Relaxed structures from a DFT study of the reaction O-H* + Hf(MeCp)2Me(OMe) → O-Hf(MeCp)2Me* + MeOH (first ligand exchange) on α-cristobalite SiO2(101) with 4.9 single silanols per nm²

They can include metastable forms and reference structures, such as a clean host or a free molecule. Learned potentials proposed many of the starting structures, and made any amorphous part.

A slab (C14H36HfO65Si32), relaxed in r2SCAN+rVV10 with the first 40 atoms held:
148
Lattice="12.8567 0 0 -2.0524 12.6918 0 0 0 27.5" pbc="T T F"
H 7.08 2.814 6
H 3.353 5.987 6
H -0.375 9.16 6
H 8.755 12.333 6
H 1.73 0.184 6.474
H 10.859 3.357 6.474
H 7.132 6.53 6.474
H 3.405 9.703 6.474
O 5.86 1.102 7.332
O 2.133 4.275 7.332
O 11.262 7.448 7.332
O 7.535 10.621 7.332
Si 6.589 2.542 7.355
Si 2.862 5.715 7.355
Si -0.866 8.888 7.355
Si 8.264 12.061 7.355
Si 2.254 0.295 7.843
O 9.267 0.518 7.773
Si 11.383 3.467 7.843
O 5.539 3.691 7.773
Si 7.656 6.64 7.843
O 1.812 6.864 7.773
Si 3.929 9.813 7.843
O 10.941 10.037 7.773
O 0 2.816 7.898
O 9.129 5.989 7.898
O 5.402 9.162 7.898
O 1.675 12.335 7.898
Si 5.232 0.017 8.345
O 2.383 1.84 8.29
Si 1.505 3.19 8.345
O 11.512 5.013 8.29
Si 10.634 6.363 8.345
O 7.785 8.186 8.29
Si 6.907 9.536 8.345
O 4.058 11.358 8.29
O 7.806 2.577 8.414
O 4.078 5.75 8.414
O 0.351 8.923 8.414
O 9.481 12.096 8.414
Si 10.778 11.241 8.84
Si 9.106 1.718 8.851
O 10.406 2.677 8.862
Si 5.376 4.89 8.856
O 6.68 5.844 8.865
Si 1.651 8.068 8.858
O 2.956 9.018 8.864
O -0.773 12.191 8.865
O 5.279 0.637 9.831
O 1.554 3.832 9.821
O 10.632 6.981 9.842
O 6.929 10.162 9.83
O 8.93 1.124 10.34
O 10.543 10.663 10.324
O 5.163 4.322 10.354
O 1.457 7.541 10.377
O 0.064 2.163 11.195
Si 0.874 3.564 11.25
O 5.482 8.473 11.232
O 1.773 11.648 11.23
Si 4.62 0.37 11.276
O 9.171 5.349 11.295
Si 9.978 6.751 11.3
Si 6.258 9.898 11.27
O 3.59 1.577 11.585
O -0.139 4.779 11.573
O 5.235 11.097 11.615
O 9.002 7.979 11.672
Si 11.065 10.883 11.833
Si 9.4 1.342 11.875
Si 5.638 4.495 11.895
Si 1.919 7.726 11.92
O -0.339 10.21 12.013
O 10.878 0.738 12.132
O 7.109 3.874 12.104
O 9.512 2.912 12.229
O 3.391 7.117 12.155
O -1.632 12.447 12.207
Si 12.425 1.121 12.34
O 5.745 6.056 12.301
O 5.767 0.38 12.413
O 2.015 3.546 12.395
Si 8.645 4.266 12.39
O 11.155 6.731 12.418
Si 4.949 7.455 12.381
O 2.005 9.27 12.394
O 7.405 9.904 12.407
Si 1.176 10.664 12.374
Si 3.34 2.678 12.745
Si -0.371 5.874 12.737
O 8.352 0.56 12.817
O 4.592 3.698 12.841
O 0.874 6.901 12.848
Si 8.767 9.13 12.793
O 10.016 10.155 12.819
Si 5.05 12.224 12.774
O 1.281 11.496 13.749
O -0.183 1.812 13.801
O 5.168 8.171 13.833
O 8.785 4.865 13.889
H 0.73 1.773 14.121
O 3.002 1.903 14.139
H 3.282 0.976 14.174
H -0.421 4.169 14.189
H 9.674 5.013 14.226
O -0.63 5.112 14.157
H 6.04 8.078 14.237
H 4.915 10.549 14.227
O 4.887 11.512 14.22
O 8.5 8.518 14.27
H -0.966 8.926 14.27
H 1.204 11.09 14.661
H 9.264 8.333 14.83
H -1.028 11.682 14.855
H 2.961 8.438 15.091
H 10.106 11.647 15.215
C -1.265 8.907 15.309
H 1.161 6.473 15.382
C -1.759 11.452 15.631
H 11.692 6.732 15.808
C 2.591 8.048 16.029
C 11.474 7.742 16.119
C 11.204 10.036 16.088
H 2.743 12.16 16.065
C 1.637 7.017 16.182
O 1.183 10.813 16.234
H -1.603 12.144 16.46
H 3.233 0.156 16.569
C 1.849 11.984 16.67
H 4.132 10.229 16.769
Hf 0.539 9.099 17.017
C 2.985 8.498 17.312
C 11.074 8.151 17.405
C 10.913 9.561 17.383
C 1.427 6.826 17.569
C 4.022 9.532 17.601
H 2.143 11.901 17.719
H 4.995 9.06 17.767
H 0.748 6.116 18.017
H 10.613 10.173 18.219
H 10.925 7.51 18.261
C 2.254 7.74 18.261
H 3.784 10.106 18.498
C 0.487 9.959 19.09
H -0.087 10.892 19.082
H 2.32 7.848 19.333
H 1.495 10.198 19.445
H 0.031 9.311 19.846

A slab (C14H36HfO65Si32), relaxed in r2SCAN+rVV10 with the first 40 atoms held:
148
Lattice="12.8567 0 0 -2.0524 12.6918 0 0 0 27.5" pbc="T T F"
H 7.08 2.814 6
H 3.353 5.987 6
H -0.375 9.16 6
H 8.755 12.333 6
H 1.73 0.184 6.474
H 10.859 3.357 6.474
H 7.132 6.53 6.474
H 3.405 9.703 6.474
O 5.86 1.102 7.332
O 2.133 4.275 7.332
O 11.262 7.448 7.332
O 7.535 10.621 7.332
Si 6.589 2.542 7.355
Si 2.862 5.715 7.355
Si -0.866 8.888 7.355
Si 8.264 12.061 7.355
Si 2.254 0.295 7.843
O 9.267 0.518 7.773
Si 11.383 3.467 7.843
O 5.539 3.691 7.773
Si 7.656 6.64 7.843
O 1.812 6.864 7.773
Si 3.929 9.813 7.843
O 10.941 10.037 7.773
O 0 2.816 7.898
O 9.129 5.989 7.898
O 5.402 9.162 7.898
O 1.675 12.335 7.898
Si 5.232 0.017 8.345
O 2.383 1.84 8.29
Si 1.505 3.19 8.345
O 11.512 5.013 8.29
Si 10.634 6.363 8.345
O 7.785 8.186 8.29
Si 6.907 9.536 8.345
O 4.058 11.358 8.29
O 7.806 2.577 8.414
O 4.078 5.75 8.414
O 0.351 8.923 8.414
O 9.481 12.096 8.414
Si 10.778 11.241 8.842
Si 9.105 1.719 8.851
O 10.406 2.677 8.864
Si 5.373 4.89 8.852
O 6.681 5.84 8.866
Si 1.653 8.069 8.856
O 2.956 9.02 8.863
O -0.773 12.191 8.865
O 5.287 0.639 9.829
O 1.552 3.83 9.822
O 10.636 6.963 9.849
O 6.936 10.167 9.828
O 8.922 1.14 10.347
O 5.13 4.318 10.343
O 10.545 10.663 10.328
O 1.473 7.538 10.375
O 0.081 2.152 11.204
O 5.538 8.438 11.223
O 1.784 11.639 11.213
Si 4.631 0.358 11.272
Si 0.886 3.557 11.259
O 9.195 5.338 11.332
Si 10.016 6.734 11.324
Si 6.282 9.879 11.27
O 3.599 1.559 11.591
O -0.127 4.767 11.595
O 5.237 11.055 11.627
O 9.034 7.959 11.694
Si 11.078 10.874 11.836
Si 9.398 1.325 11.882
Si 5.637 4.467 11.871
Si 1.95 7.727 11.913
O 7.108 3.819 12.012
O -0.323 10.203 12.001
O 10.882 0.726 12.109
O 3.426 7.119 12.141
O -1.626 12.437 12.217
Si 12.427 1.109 12.34
O 9.491 2.884 12.299
O 5.768 6.021 12.3
O 5.781 0.358 12.408
O 2.039 3.535 12.391
Si 8.623 4.245 12.377
O 11.2 6.718 12.426
Si 4.987 7.431 12.374
O 2.034 9.273 12.382
O 7.434 9.901 12.402
Si 1.192 10.657 12.362
O 8.363 0.52 12.82
Si 3.354 2.661 12.75
O 4.616 3.671 12.844
Si -0.321 5.87 12.763
O 0.914 6.911 12.848
Si 8.787 9.118 12.801
O 10.04 10.139 12.829
Si 5.054 12.191 12.776
O 1.294 11.492 13.736
O -0.223 1.796 13.808
O 8.756 4.933 13.842
O 5.214 8.146 13.826
H 0.687 1.808 14.137
O 3.023 1.891 14.147
H 3.27 0.954 14.168
H -0.595 4.183 14.199
O -0.439 5.135 14.205
H 6.105 8.101 14.196
H 4.898 10.531 14.244
O 4.885 11.494 14.229
O 8.486 8.521 14.279
H -0.96 8.9 14.28
H 8.524 4.416 14.614
H 1.238 11.08 14.649
H 9.233 8.204 14.802
H -1.002 11.66 14.869
H 2.902 8.356 14.974
H 10.135 11.618 15.239
C -1.24 8.883 15.325
H 1.148 6.381 15.447
C -1.726 11.428 15.65
H 11.714 6.708 15.816
C 2.591 8 15.946
H 2.668 12.269 16.039
C 11.511 7.718 16.136
C -1.612 10.012 16.108
C 1.66 6.966 16.194
O 1.234 10.793 16.209
H -1.569 12.122 16.477
H 3.129 0.118 16.623
H 4.052 10.303 16.572
C 1.813 12 16.667
Hf 0.592 9.077 17.003
C 3.055 8.503 17.186
C 11.137 8.13 17.429
H 5.093 9.124 17.363
C 10.976 9.54 17.409
C 4.09 9.562 17.371
C 1.527 6.834 17.596
H 2.155 11.904 17.7
H 0.88 6.138 18.11
C 2.386 7.78 18.204
H 10.691 10.154 18.249
H 11.002 7.49 18.289
H 3.969 10.082 18.323
C 0.576 9.944 19.075
H -0.016 10.866 19.085
H 2.511 7.933 19.264
H 1.588 10.202 19.404
H 0.153 9.287 19.842

A slab (C14H36HfO65Si32), relaxed in r2SCAN+rVV10 with the first 40 atoms held:
148
Lattice="12.8567 0 0 -2.0524 12.6918 0 0 0 27.5" pbc="T T F"
H 7.08 2.814 6
H 3.353 5.987 6
H -0.375 9.16 6
H 8.755 12.333 6
H 1.73 0.184 6.474
H 10.859 3.357 6.474
H 7.132 6.53 6.474
H 3.405 9.703 6.474
O 5.86 1.102 7.332
O 2.133 4.275 7.332
O 11.262 7.448 7.332
O 7.535 10.621 7.332
Si 6.589 2.542 7.355
Si 2.862 5.715 7.355
Si -0.866 8.888 7.355
Si 8.264 12.061 7.355
Si 2.254 0.295 7.843
O 9.267 0.518 7.773
Si 11.383 3.467 7.843
O 5.539 3.691 7.773
Si 7.656 6.64 7.843
O 1.812 6.864 7.773
Si 3.929 9.813 7.843
O 10.941 10.037 7.773
O 0 2.816 7.898
O 9.129 5.989 7.898
O 5.402 9.162 7.898
O 1.675 12.335 7.898
Si 5.232 0.017 8.345
O 2.383 1.84 8.29
Si 1.505 3.19 8.345
O 11.512 5.013 8.29
Si 10.634 6.363 8.345
O 7.785 8.186 8.29
Si 6.907 9.536 8.345
O 4.058 11.358 8.29
O 7.806 2.577 8.414
O 4.078 5.75 8.414
O 0.351 8.923 8.414
O 9.481 12.096 8.414
Si 10.778 11.24 8.845
Si 9.107 1.72 8.851
O 10.407 2.677 8.862
Si 5.375 4.89 8.855
O 6.679 5.844 8.865
Si 1.65 8.069 8.852
O 2.957 9.016 8.865
O -0.773 12.191 8.864
O 5.28 0.635 9.832
O 1.548 3.832 9.822
O 10.644 6.987 9.836
O 6.93 10.146 9.838
O 8.935 1.145 10.349
O 10.552 10.666 10.334
O 5.155 4.317 10.35
O 1.436 7.535 10.363
O 0.099 2.131 11.199
O 1.803 11.626 11.235
Si 4.629 0.357 11.279
Si 0.88 3.548 11.255
O 9.178 5.33 11.251
Si 9.977 6.737 11.283
O 5.51 8.48 11.3
Si 6.293 9.901 11.296
O 3.586 1.552 11.593
O -0.151 4.743 11.593
O 8.979 7.95 11.646
O 5.276 11.107 11.631
Si 11.079 10.86 11.849
Si 9.413 1.358 11.882
Si 5.635 4.481 11.889
Si 1.911 7.702 11.9
O -0.315 10.204 12.009
O 10.888 0.748 12.129
O 7.112 3.868 12.08
O 3.38 7.064 12.097
O -1.636 12.42 12.245
O 9.52 2.925 12.262
O 5.73 6.038 12.314
O 5.78 0.385 12.414
Si 12.439 1.106 12.352
O 2.03 3.544 12.391
Si 8.643 4.277 12.368
O 11.143 6.706 12.408
Si 4.925 7.434 12.387
O 2.021 9.241 12.389
O 7.456 9.918 12.417
Si 1.2 10.643 12.38
Si 3.344 2.663 12.745
Si -0.381 5.857 12.741
O 8.366 0.576 12.825
O 4.605 3.672 12.841
O 0.866 6.885 12.83
Si 8.795 9.087 12.794
O 10.052 10.098 12.83
Si 5.066 12.239 12.778
O -0.176 1.811 13.807
O 8.751 4.943 13.847
O 5.158 8.154 13.832
O 1.318 11.475 13.753
H 0.736 1.773 14.132
O 2.998 1.902 14.145
H 3.276 0.974 14.188
H -0.437 4.178 14.215
O -0.622 5.125 14.178
H 9.634 5.103 14.197
O 4.863 11.54 14.225
O 8.69 8.444 14.272
H 5.206 10.645 14.319
H 8.096 7.698 14.39
H -0.997 8.749 14.472
H 4.654 7.826 14.587
H 1.282 11.11 14.683
H 2.814 8.871 14.765
H -1.039 11.568 14.953
H 1.319 6.683 15.192
H 10.102 11.388 15.3
C -1.162 8.788 15.541
C 2.708 8.347 15.706
C -1.755 11.317 15.737
C 1.885 7.216 15.938
H 2.421 12.63 16.133
H -0.933 6.657 16.15
C -1.527 9.946 16.28
O 1.265 10.93 16.283
C -1.151 7.677 16.426
H 4.029 10.699 16.434
H -1.68 12.069 16.523
H 2.781 0.211 16.611
C 1.588 12.232 16.722
C 3.277 8.756 16.942
Hf 0.77 9.159 17.047
H 5.254 9.58 17.03
C 4.214 9.9 17.151
C 1.925 6.933 17.32
C 11.192 9.552 17.626
C 11.42 8.152 17.719
H 1.392 6.138 17.82
H 1.884 12.223 17.775
C 2.778 7.88 17.934
H 4.119 10.311 18.157
H 10.946 10.207 18.447
H 11.383 7.564 18.624
H 3.009 7.935 18.987
C 0.933 9.869 19.17
H 0.28 10.735 19.323
H 1.956 10.182 19.404
H 0.649 9.126 19.923

A slab (C14H36HfO65Si32), relaxed in r2SCAN+rVV10 with the first 40 atoms held:
148
Lattice="12.8567 0 0 -2.0524 12.6918 0 0 0 27.5" pbc="T T F"
H 7.08 2.814 6
H 3.353 5.987 6
H -0.375 9.16 6
H 8.755 12.333 6
H 1.73 0.184 6.474
H 10.859 3.357 6.474
H 7.132 6.53 6.474
H 3.405 9.703 6.474
O 5.86 1.102 7.332
O 2.133 4.275 7.332
O 11.262 7.448 7.332
O 7.535 10.621 7.332
Si 6.589 2.542 7.355
Si 2.862 5.715 7.355
Si -0.866 8.888 7.355
Si 8.264 12.061 7.355
Si 2.254 0.294 7.843
O 9.266 0.518 7.774
Si 11.383 3.467 7.843
O 5.539 3.691 7.774
Si 7.656 6.64 7.843
O 1.812 6.864 7.774
Si 3.929 9.813 7.843
O 10.942 10.037 7.774
O 0 2.816 7.898
O 9.129 5.989 7.898
O 5.402 9.162 7.898
O 1.675 12.335 7.898
Si 5.232 0.017 8.345
O 2.383 1.84 8.29
Si 1.505 3.19 8.345
O 11.512 5.013 8.29
Si 10.634 6.363 8.345
O 7.785 8.186 8.29
Si 6.907 9.536 8.345
O 4.058 11.358 8.29
O 7.806 2.577 8.414
O 4.078 5.75 8.414
O 0.351 8.923 8.414
O 9.48 12.096 8.414
Si 9.102 1.72 8.846
Si 10.775 11.238 8.848
O 10.408 2.671 8.864
Si 5.379 4.892 8.855
O 6.68 5.849 8.863
Si 1.651 8.069 8.859
O 2.956 9.018 8.864
O -0.775 12.189 8.867
O 5.269 0.63 9.836
O 1.543 3.799 9.84
O 10.667 6.999 9.828
O 6.937 10.179 9.819
O 8.871 1.143 10.331
O 10.54 10.658 10.338
O 5.2 4.329 10.358
O 1.457 7.548 10.38
O 9.218 5.322 11.234
O 5.48 8.505 11.227
O 1.742 11.668 11.249
Si 4.613 0.378 11.286
O 0.067 2.163 11.279
Si 0.9 3.551 11.297
Si 10.001 6.737 11.269
Si 6.259 9.927 11.253
O 3.608 1.599 11.608
O -0.103 4.779 11.618
O 8.982 7.941 11.611
O 5.241 11.128 11.586
Si 9.388 1.339 11.85
Si 5.671 4.534 11.897
Si 1.919 7.736 11.923
Si 11.039 10.848 11.863
O 10.851 0.682 12.01
O -0.351 10.206 12.048
O 7.148 3.931 12.141
O 9.535 2.901 12.236
O 3.395 7.132 12.152
O 5.769 6.102 12.282
O -1.69 12.406 12.27
O 5.763 0.367 12.422
Si 12.373 1.09 12.359
O 2.051 3.538 12.431
Si 8.703 4.278 12.371
O 11.158 6.742 12.402
Si 4.949 7.486 12.377
O 2.006 9.284 12.393
O 7.424 9.94 12.374
Si 1.165 10.67 12.389
Si 8.731 9.073 12.74
O 8.347 0.586 12.822
Si 3.396 2.697 12.785
O 4.625 3.751 12.841
Si -0.368 5.893 12.759
O 10.011 10.061 12.842
Si 5.062 12.234 12.764
O 0.878 6.919 12.858
O 12.526 1.775 13.826
O 8.943 4.945 13.839
O 5.162 8.198 13.832
O 1.29 11.498 13.769
H 3.271 0.98 14.174
O 3.237 1.947 14.212
H 9.854 4.92 14.162
O -0.691 5.157 14.179
H 6.075 8.209 14.155
O 8.345 8.375 14.162
H 4.817 10.546 14.188
O 4.977 11.496 14.202
H -0.342 4.264 14.289
H 8.808 7.567 14.41
H -0.034 1.184 14.536
H -0.848 9.13 14.469
H 1.234 11.105 14.674
H -1.352 11.791 14.77
H 1.651 8.246 15.283
C -1.042 8.947 15.517
H 1.273 0.428 15.806
H 1.046 6.668 15.765
H 9.788 9.836 15.795
C -1.357 12.187 15.788
H 3.186 11.704 15.901
C 1.162 7.704 16.093
H 3.272 9.947 16.103
H 10.463 12.405 16.069
C 10.637 9.326 16.219
O 1.398 10.77 16.325
C -0.17 8.293 16.414
C 2.795 10.861 16.474
H 3.176 1.29 17.017
H 1.821 7.712 16.962
Hf -0.369 10.715 17.195
H 3.072 10.988 17.525
C 10.785 8.918 17.557
C -0.792 8.311 17.687
H 4.505 0.58 17.931
C 3.492 0.969 18.012
H 0.565 0.833 18.184
H 10.064 9.056 18.349
C 1.149 0.036 18.618
H 3.53 1.862 18.641
H -0.379 7.878 18.586
C 0.51 12.649 18.599
C 0.863 11.443 19.257
C -1.417 11.588 19.28
H 1.871 11.081 19.406
H 10.396 11.372 19.453
C -0.319 10.792 19.68
H -0.371 9.856 20.215

A slab (C13H32HfO64Si32), relaxed in r2SCAN+rVV10 with the first 40 atoms held:
142
Lattice="12.8567 0 0 -2.0524 12.6918 0 0 0 27.5" pbc="T T F"
H 7.08 2.814 6
H 3.353 5.987 6
H -0.375 9.16 6
H 8.755 12.333 6
H 1.73 0.184 6.474
H 10.859 3.357 6.474
H 7.132 6.53 6.474
H 3.405 9.703 6.474
O 5.86 1.102 7.332
O 2.133 4.275 7.332
O 11.262 7.448 7.332
O 7.535 10.621 7.332
Si 6.589 2.542 7.355
Si 2.862 5.715 7.355
Si -0.866 8.888 7.355
Si 8.264 12.061 7.355
Si 2.254 0.295 7.843
O 9.267 0.518 7.773
Si 11.383 3.467 7.843
O 5.539 3.691 7.773
Si 7.656 6.64 7.843
O 1.812 6.864 7.773
Si 3.929 9.813 7.843
O 10.941 10.037 7.773
O 0 2.816 7.898
O 9.129 5.989 7.898
O 5.402 9.162 7.898
O 1.675 12.335 7.898
Si 5.232 0.017 8.345
O 2.383 1.84 8.29
Si 1.505 3.19 8.345
O 11.512 5.013 8.29
Si 10.634 6.363 8.345
O 7.785 8.186 8.29
Si 6.907 9.536 8.345
O 4.058 11.358 8.29
O 7.806 2.577 8.414
O 4.078 5.75 8.414
O 0.351 8.923 8.414
O 9.481 12.096 8.414
Si 9.109 1.723 8.844
O 10.408 2.68 8.862
Si 5.378 4.89 8.85
O 6.679 5.848 8.863
Si 1.649 8.063 8.85
O 2.951 9.019 8.865
Si 10.779 11.237 8.852
O -0.775 12.192 8.864
O 5.236 0.643 9.839
O 1.526 3.846 9.813
O 10.671 7.012 9.82
O 6.894 10.177 9.832
O 8.945 1.143 10.338
O 5.202 4.283 10.337
O 1.449 7.462 10.336
O 10.579 10.659 10.348
O 0.119 2.149 11.235
O 9.208 5.353 11.222
Si 4.603 0.407 11.307
Si 0.871 3.584 11.256
Si 10.002 6.763 11.259
O 5.471 8.531 11.283
Si 6.257 9.947 11.299
O 1.764 11.68 11.288
O -0.172 4.768 11.6
O 8.987 7.968 11.599
O 3.591 1.616 11.676
O 5.264 11.148 11.703
Si 9.437 1.375 11.86
Si 5.698 4.512 11.862
Si 1.948 7.657 11.864
Si 11.082 10.851 11.876
O 10.902 0.752 12.126
O 7.169 3.896 12.118
O 3.416 7.027 12.082
O -0.31 10.211 12.084
O 9.571 2.943 12.229
O 5.827 6.085 12.185
O 2.076 9.223 12.227
O -1.641 12.414 12.258
O 5.765 0.413 12.43
Si 12.454 1.11 12.37
O 2.043 3.633 12.362
Si 8.709 4.3 12.354
O 11.157 6.77 12.392
Si 4.952 7.431 12.357
O 7.45 9.949 12.394
Si 1.23 10.592 12.368
Si -0.382 5.898 12.744
Si 8.765 9.085 12.75
O 8.371 0.634 12.809
Si 3.358 2.787 12.777
O 4.654 3.756 12.838
O 0.899 6.88 12.825
O 10.036 10.081 12.843
Si 5.063 12.296 12.839
O -0.171 1.784 13.838
O 8.926 4.974 13.826
O 5.107 8.003 13.868
O 1.386 11.187 13.872
H 0.741 1.763 14.167
O 2.952 2.204 14.233
H 9.835 4.946 14.157
O -0.74 5.185 14.165
H 6.005 8.19 14.167
O 8.44 8.359 14.174
H 2.293 11.325 14.172
H 7.823 11.872 14.244
H -0.339 4.327 14.343
H 8.744 7.451 14.283
O 4.891 11.699 14.311
H 3.626 1.788 14.794
H 8.578 1.685 14.995
H 3.634 9.278 15.241
H 9.149 12.5 15.207
H 5.568 1.639 15.324
C 8.209 11.943 15.26
H 4.349 0.34 15.545
H 8.44 10.937 15.615
C 8.587 1.14 15.926
C 5.195 0.864 16.004
H 6.671 9.204 16.029
C 3.704 9.762 16.204
C 7.256 12.637 16.177
Hf 4.789 12.032 16.28
H 1.792 10.877 16.372
H 5.801 7.81 16.659
C 2.75 10.613 16.792
H 4.83 1.349 16.913
C 6.061 8.851 16.866
C 7.869 1.489 17.094
C 4.826 9.671 17.075
H 7.229 2.349 17.208
C 6.948 12.24 17.5
H 6.692 8.869 17.755
C 3.263 11.057 18.037
H 7.349 11.365 17.99
C 8.118 0.503 18.071
C 4.523 10.453 18.22
H 2.768 11.726 18.725
H 7.708 0.477 19.069
H 5.17 10.578 19.075

A slab (C13H32HfO64Si32), relaxed in r2SCAN+rVV10 with the first 40 atoms held:
142
Lattice="12.8567 0 0 -2.0524 12.6918 0 0 0 27.5" pbc="T T F"
H 7.08 2.814 6
H 3.353 5.987 6
H -0.375 9.16 6
H 8.755 12.333 6
H 1.73 0.184 6.474
H 10.859 3.357 6.474
H 7.132 6.53 6.474
H 3.405 9.703 6.474
O 5.86 1.102 7.332
O 2.133 4.275 7.332
O 11.262 7.448 7.332
O 7.535 10.621 7.332
Si 6.589 2.542 7.355
Si 2.862 5.715 7.355
Si -0.866 8.888 7.355
Si 8.264 12.061 7.355
Si 2.254 0.295 7.843
O 9.267 0.518 7.773
Si 11.383 3.467 7.843
O 5.539 3.691 7.773
Si 7.656 6.64 7.843
O 1.812 6.864 7.773
Si 3.929 9.813 7.843
O 10.941 10.037 7.773
O 0 2.816 7.898
O 9.129 5.989 7.898
O 5.402 9.162 7.898
O 1.675 12.335 7.898
Si 5.232 0.017 8.345
O 2.383 1.84 8.29
Si 1.505 3.19 8.345
O 11.512 5.013 8.29
Si 10.634 6.363 8.345
O 7.785 8.186 8.29
Si 6.907 9.536 8.345
O 4.058 11.358 8.29
O 7.806 2.577 8.414
O 4.078 5.75 8.414
O 0.351 8.923 8.414
O 9.481 12.096 8.414
Si 9.11 1.721 8.849
Si 1.646 8.064 8.85
Si 10.777 11.238 8.846
O 10.408 2.679 8.863
Si 5.378 4.894 8.853
O 6.681 5.847 8.863
O 2.951 9.017 8.866
O -0.773 12.189 8.866
O 1.54 3.843 9.815
O 10.675 7.006 9.82
O 6.941 10.149 9.838
O 5.226 0.619 9.851
O 8.952 1.146 10.349
O 1.413 7.485 10.339
O 10.544 10.659 10.332
O 5.196 4.333 10.358
O 0.16 2.109 11.214
O 9.238 5.327 11.229
Si 4.646 0.38 11.34
Si 0.889 3.553 11.254
Si 10.018 6.746 11.263
O 5.475 8.523 11.289
Si 6.309 9.912 11.302
O 1.804 11.656 11.369
O -0.17 4.717 11.609
O 8.995 7.943 11.602
O 5.32 11.137 11.647
O 3.634 1.581 11.732
Si 11.09 10.827 11.843
Si 9.462 1.361 11.871
Si 5.696 4.542 11.885
Si 1.94 7.624 11.861
O 3.418 6.999 11.987
O -0.306 10.149 11.962
O 10.934 0.744 12.115
O 7.166 3.911 12.102
O -1.601 12.383 12.247
O 9.567 2.927 12.255
O 5.813 6.099 12.295
O 2.058 9.175 12.314
O 5.842 0.396 12.425
Si 12.491 1.079 12.356
O 2.056 3.596 12.367
Si 8.71 4.29 12.36
O 11.186 6.748 12.381
Si 4.926 7.447 12.372
O 7.477 9.89 12.422
Si 1.204 10.547 12.376
Si -0.376 5.855 12.746
O 8.43 0.594 12.838
Si 3.378 2.776 12.798
O 4.656 3.762 12.846
O 0.922 6.817 12.828
Si 8.815 9.048 12.777
O 10.062 10.078 12.834
Si 5.128 12.247 12.814
O -0.137 1.763 13.82
O 8.882 4.966 13.834
O 5.074 8.018 13.879
O 1.291 11.199 13.866
H 6.499 2.13 14.098
H 4.83 8.927 14.085
H 0.771 1.746 14.156
O -0.739 5.147 14.168
H 9.791 5.055 14.154
H 8.362 7.435 14.245
O 8.715 8.331 14.223
O 4.998 11.563 14.246
O 2.975 2.219 14.271
H -0.384 4.264 14.32
H 1.106 10.624 14.611
H 7.88 11.618 14.581
H 3.619 1.768 14.829
H 4.669 0.173 14.914
C 6.618 2.429 15.138
H 9.754 1.628 15.152
H 7.662 2.697 15.299
H 6.029 3.34 15.276
C 7.617 11.554 15.627
C 5.128 0.411 15.864
H 7.227 9.391 15.904
C 6.159 1.369 16.084
H 3.275 9.675 16.121
C 9.968 1.373 16.191
Hf 5.174 11.762 16.219
H 11.046 1.492 16.33
C 7.263 10.383 16.325
H 4.841 8.926 16.442
C 7.511 12.661 16.507
C 4.208 9.781 16.691
H 9.471 2.099 16.836
C 2.88 12.37 17.056
H 2.182 11.561 17.199
C 6.59 1.204 17.422
H 3.937 9.676 17.747
C 6.949 10.749 17.657
C 7.11 12.146 17.772
H 7.356 1.794 17.902
C 5.846 0.16 18.019
H 6.626 10.077 18.438
H 9.009 0.039 18.667
H 3.908 12.484 19.028
